Relaxed structures from a DFT study of anatase TiO2; (101) film at -1% biaxial strain

They can include metastable forms, forms that only their symmetry keeps from distorting, and reference structures, such as a clean host or a free molecule. Many lattices were held, and may come from another functional. Learned potentials proposed many of the starting structures, and made any amorphous part.

A crystal, started in the anatase structure (TiO2), relaxed in PBEsol while clamped as a (101) film:
{"group": "C2/m", "cell": {"a": 10.167, "b": 3.732, "c": 3.793, "beta": 110.92}, "sites": [["O", "4i", 0.0832, 0.5, 0.3301], ["O", "4i", 0.1668, 0, 0.9097], ["Ti", "4i", 0.1233, 0.5, 0.8674]]}

A crystal, started in the anatase structure (TiO2), relaxed in r2SCAN+rVV10 while clamped as a (101) film:
{"group": "C2/m", "cell": {"a": 10.146, "b": 3.737, "c": 3.797, "beta": 110.99}, "sites": [["O", "4i", 0.0836, 0.5, 0.3306], ["O", "4i", 0.1663, 0, 0.9101], ["Ti", "4i", 0.1234, 0.5, 0.8672]]}

A crystal, started in the anatase structure (TiO2), relaxed in LDA while clamped as a (101) film:
{"group": "C2/m", "cell": {"a": 10.073, "b": 3.705, "c": 3.764, "beta": 110.91}, "sites": [["O", "4i", 0.0837, 0.5, 0.3304], ["O", "4i", 0.1665, 0, 0.9088], ["Ti", "4i", 0.1234, 0.5, 0.8672]]}
